Relaxed surfaces of LaMnSiB3 (I4/mmm)

Miller indices refer to the conventional cell with roughly a = 4.1 Å, c = 18.4 Å. A slab's termination, or an adsorbate's site, needn't be the most stable one. Unless it was free, the lattice is the bulk crystal's, which may come from another functional.

A (001) slab (12 B, 4 La, 4 Mn and 4 Si atoms), relaxed in r2SCAN with the first 11 atoms held:
24
Lattice="4.1668 0 0 0 4.1668 0 0 0 33.1301" pbc="T T F"
B 0 0 12.682
B 1.248 0 13.946
B 2.918 0 13.946
B 0 1.248 13.946
B 0 2.918 13.946
B 0 0 15.209
La 2.083 2.083 15.875
Si 0 0 17.255
Mn 2.083 0 18.663
Mn 0 2.083 18.663
Si 2.083 2.083 20.071
Si 2.083 2.083 8.134
Mn 2.083 0 9.276
Mn 0 2.083 9.276
Si 0 0 10.649
La 2.083 2.083 11.984
La 0 0 21.488
B 2.083 2.083 22.122
B 2.083 0.836 23.398
B 0.836 2.083 23.398
B 3.331 2.083 23.398
B 2.083 3.331 23.398
B 2.083 2.083 24.701
La 0 0 25.174

A (114) slab (60 B, 20 La, 20 Mn and 20 Si atoms), relaxed in r2SCAN:
120
Lattice="5.8927 0 0 0 22.248 0 0 0 26.7966" pbc="T T F"
B 2.946 2.561 7.946
B 0 13.685 7.946
B 2.131 1.163 8.04
B 3.762 1.163 8.04
Si 2.946 8.268 7.989
B 0.816 12.287 8.04
B 5.077 12.287 8.04
Si 0 19.392 7.989
La 0 3.033 8.233
La 2.946 14.157 8.233
Mn 1.47 6.386 8.433
Mn 4.423 6.386 8.433
Mn 1.477 17.51 8.433
Mn 4.416 17.51 8.433
La 0 9.537 8.644
La 2.946 20.661 8.644
Si 2.946 4.395 8.733
Si 0 15.519 8.733
B 0.875 0.439 8.837
B 5.018 0.439 8.837
B 2.072 11.563 8.837
B 3.821 11.563 8.837
B 2.946 10.03 8.959
B 0 21.154 8.959
B 0 1.061 10.288
B 2.946 12.185 10.288
Si 0 6.746 10.429
B 2.063 10.656 10.377
B 3.83 10.656 10.377
Si 2.946 17.87 10.429
B 0.884 21.78 10.377
B 5.009 21.78 10.377
La 2.946 1.633 10.762
Mn 1.503 4.774 10.838
Mn 4.39 4.774 10.838
La 0 12.757 10.762
Mn 1.444 15.898 10.838
Mn 4.449 15.898 10.838
La 2.946 7.953 11.163
La 0 19.077 11.163
Si 0 2.81 11.362
B 0.884 10.036 11.39
B 5.008 10.036 11.39
Si 2.946 13.934 11.362
B 2.062 21.16 11.39
B 3.831 21.161 11.39
B 0 8.496 11.472
B 2.946 19.621 11.472
B 0 10.642 12.821
B 2.946 21.766 12.821
Si 2.946 5.181 12.872
B 0.883 9.101 12.897
B 5.01 9.101 12.897
Si 0 16.305 12.872
B 2.064 20.225 12.897
B 3.829 20.225 12.897
La 0 0.084 13.151
La 2.946 11.208 13.151
Mn 1.45 3.221 13.398
Mn 4.443 3.221 13.398
Mn 1.497 14.345 13.398
Mn 4.396 14.345 13.398
La 0 6.358 13.645
La 2.946 17.482 13.645
Si 2.946 1.261 13.924
B 2.064 8.465 13.9
B 3.829 8.465 13.9
Si 0 12.385 13.924
B 0.883 19.589 13.9
B 5.01 19.589 13.9
B 2.946 6.924 13.976
B 0 18.048 13.976
B 2.946 9.069 15.324
B 0 20.193 15.324
Si 0 3.632 15.434
B 2.062 7.529 15.407
B 3.831 7.529 15.407
Si 2.946 14.756 15.434
B 0.884 18.653 15.407
B 5.008 18.653 15.407
La 0 9.613 15.634
La 2.946 20.737 15.634
Mn 1.503 1.668 15.959
Mn 4.39 1.668 15.959
La 2.946 4.809 16.035
Mn 1.444 12.792 15.959
Mn 4.449 12.792 15.959
La 0 15.933 16.035
B 0.884 6.91 16.42
B 5.009 6.91 16.42
Si 2.946 10.82 16.368
B 2.063 18.034 16.42
B 3.83 18.034 16.42
Si 0 21.944 16.368
B 0 5.38 16.508
B 2.946 16.504 16.508
B 0 7.535 17.838
B 2.946 18.659 17.838
B 0.875 6.003 17.96
B 5.018 6.003 17.96
B 2.072 17.127 17.96
B 3.821 17.127 17.96
Si 2.946 2.047 18.064
Si 0 13.171 18.064
La 2.946 8.028 18.153
La 0 19.152 18.153
Mn 1.47 0.056 18.364
Mn 4.423 0.056 18.364
Mn 1.477 11.18 18.364
Mn 4.416 11.18 18.364
La 0 3.409 18.564
La 2.946 14.533 18.564
B 2.131 5.278 18.757
B 3.762 5.278 18.757
Si 0 9.298 18.807
B 0.816 16.402 18.757
B 5.077 16.402 18.757
Si 2.946 20.422 18.807
B 2.946 3.881 18.85
B 0 15.005 18.85

A (116) slab (60 B, 20 La, 20 Mn and 20 Si atoms), relaxed in r2SCAN:
120
Lattice="5.8927 0 0 0 25.8572 0 0 0 27.2526" pbc="T T F"
B 2.133 6.246 7.985
B 3.76 6.246 7.985
La 2.947 3.483 8.141
B 2.947 7.644 8.158
B 0 3.83 8.514
La 0 8.066 8.529
B 0.871 5.38 8.623
B 5.023 5.38 8.624
Si 2.947 0.465 9.198
Si 2.947 9.322 9.245
Mn 1.481 11.356 9.341
Mn 4.412 11.357 9.341
Si 2.946 13.301 9.268
Mn 1.554 24.241 9.431
Mn 4.339 24.241 9.431
Si 2.947 22.223 9.5
B 0.882 4.249 9.999
B 5.011 4.249 9.999
La 0 14.444 10.146
B 0.813 17.265 10.104
B 5.079 17.265 10.104
La 0 1.452 10.151
B 0 5.764 10.167
B 0 18.651 10.336
B 2.946 14.86 10.548
B 2.947 1.91 10.632
La 2.946 19.152 10.576
B 2.075 16.393 10.722
B 3.817 16.393 10.722
La 2.947 6.245 10.765
B 2.065 3.45 10.868
B 3.828 3.45 10.868
Mn 1.503 9.327 11.392
Mn 4.39 9.327 11.392
Si 0 11.347 11.363
Si 0 24.271 11.397
Si 0 20.256 11.53
Mn 1.498 22.237 11.494
Mn 4.395 22.237 11.494
Si 0 7.305 11.551
B 2.062 15.203 12.059
B 3.83 15.203 12.059
B 2.065 2.24 12.151
B 3.828 2.24 12.151
La 2.946 12.387 12.324
B 2.946 16.723 12.259
La 2.946 25.268 12.341
B 2.946 3.767 12.383
B 0 12.865 12.726
La 0 4.262 12.815
B 0 25.764 12.791
B 0.885 14.394 12.942
B 5.008 14.394 12.942
La 0 17.19 12.87
B 0.88 1.43 13.009
B 5.013 1.43 13.009
Si 2.946 9.338 13.463
Mn 1.452 7.307 13.626
Mn 4.441 7.307 13.626
Si 2.946 18.22 13.649
Mn 1.448 20.235 13.626
Mn 4.444 20.235 13.626
Si 2.946 22.25 13.604
Si 2.946 5.275 13.79
B 0.88 13.183 14.244
B 5.013 13.183 14.244
B 0.885 0.219 14.311
B 5.008 0.219 14.311
La 0 10.352 14.438
La 0 23.28 14.383
B 0 1.748 14.526
B 0 14.706 14.462
La 2.946 2.226 14.929
B 2.946 10.846 14.87
La 2.946 15.203 14.912
B 2.946 23.748 14.994
B 2.065 12.373 15.102
B 3.828 12.373 15.102
B 2.062 25.267 15.193
B 3.83 25.268 15.193
Si 0 7.308 15.702
Si 0 20.214 15.722
Mn 1.498 18.233 15.759
Mn 4.395 18.233 15.758
Si 0 3.266 15.889
Mn 1.503 5.286 15.861
Mn 4.39 5.286 15.861
Si 0 16.2 15.856
B 2.065 11.164 16.384
B 3.828 11.164 16.384
La 2.947 8.368 16.487
B 2.075 24.077 16.531
B 3.817 24.077 16.531
B 2.947 12.703 16.621
La 2.946 21.318 16.677
B 2.946 25.611 16.705
B 0 21.82 16.917
La 0 0.169 17.107
B 0 8.849 17.085
La 0 13.161 17.101
B 0.813 23.206 17.149
B 5.079 23.205 17.149
B 0.882 10.365 17.253
B 5.011 10.364 17.253
Mn 1.554 16.229 17.822
Mn 4.339 16.229 17.822
Si 2.947 18.247 17.752
Mn 1.481 3.257 17.911
Mn 4.412 3.257 17.911
Si 2.946 1.312 17.985
Si 2.947 5.291 18.007
Si 2.947 14.148 18.055
B 0.871 9.234 18.629
B 5.023 9.234 18.629
La 0 6.548 18.723
B 0 10.783 18.738
B 2.947 6.969 19.094
La 2.947 11.13 19.111
B 2.133 8.367 19.268
B 3.76 8.367 19.268

A (112) slab (48 B, 16 La, 16 Mn and 16 Si atoms, net moment 0.1 μB), relaxed in r2SCAN:
96
Lattice="5.8927 0 0 0 19.7687 0 0 0 26.8897" pbc="T T F"
Mn 1.27 15.525 7.801
Mn 4.306 15.729 7.904
B 2.941 11.826 8.283
La 5.876 12.346 8.424
B 2.941 2.235 8.482
Si 2.903 13.807 8.575
La 5.885 2.794 8.657
B 2.13 0.854 8.825
B 3.751 0.853 8.825
B 2.126 10.504 8.752
B 3.756 10.505 8.752
Si 2.94 4.12 9.032
Si 5.872 16.723 9.572
B 0.871 10.018 9.711
B 5.014 10.02 9.712
B 0.868 0.331 9.763
B 5.013 0.332 9.765
Si 5.887 6.626 9.844
La 2.935 18.123 10.02
La 2.942 7.974 10.077
B 5.89 8.582 10.239
B 5.887 18.648 10.234
Mn 1.491 14.822 10.493
Mn 4.436 14.81 10.486
Mn 1.463 4.961 10.731
Mn 4.417 4.962 10.729
B 0 11.017 10.936
B 5.889 1.252 11.046
La 2.948 11.692 11.247
La 2.94 1.924 11.404
B 0.882 9.563 11.441
B 5.008 9.565 11.442
Si 0.006 12.999 11.489
B 0.879 19.554 11.476
B 5.006 19.556 11.476
Si 5.885 3.188 11.73
Si 2.959 15.74 12.322
Si 2.941 5.825 12.53
B 2.062 9.245 12.588
B 3.829 9.245 12.588
B 2.06 19.179 12.605
B 3.829 19.183 12.605
La 0.004 17.073 12.823
La 5.89 7.161 12.943
B 2.95 17.691 13.017
B 2.946 7.789 13.101
Mn 1.471 13.946 13.322
Mn 4.437 13.94 13.325
Mn 1.456 4.072 13.565
Mn 4.422 4.066 13.568
B 2.947 10.223 13.789
B 2.943 0.321 13.873
La 0.003 10.851 13.947
La 5.889 0.939 14.067
B 2.064 8.767 14.302
B 3.83 8.767 14.301
B 2.064 18.598 14.284
B 3.832 18.602 14.284
Si 2.952 12.188 14.36
Si 2.934 2.272 14.568
Si 0.008 14.824 15.159
Si 5.887 5.013 15.4
B 0.885 8.448 15.448
B 5.011 8.449 15.448
B 0.886 18.225 15.414
B 5.014 18.227 15.413
La 2.953 16.088 15.486
La 2.945 6.32 15.643
B 0.004 16.76 15.844
B 0 6.995 15.954
Mn 1.476 13.05 16.161
Mn 4.43 13.051 16.158
Mn 1.456 3.203 16.403
Mn 4.402 3.191 16.396
B 0.003 9.43 16.65
B 0.006 19.133 16.656
La 2.951 10.038 16.813
La 2.957 19.658 16.87
Si 0.005 11.386 17.046
B 0.879 17.68 17.125
B 5.025 17.681 17.127
B 0.878 7.992 17.178
B 5.021 7.994 17.179
Si 0.021 1.289 17.318
Si 2.953 13.892 17.858
B 2.136 7.507 18.138
B 3.767 7.508 18.138
B 2.141 17.159 18.064
B 3.762 17.158 18.065
La 0.007 15.218 18.233
Si 2.99 4.205 18.315
B 2.951 15.778 18.408
La 0.017 5.666 18.465
B 2.952 6.187 18.607
Mn 1.587 2.284 18.986
Mn 4.623 2.487 19.089
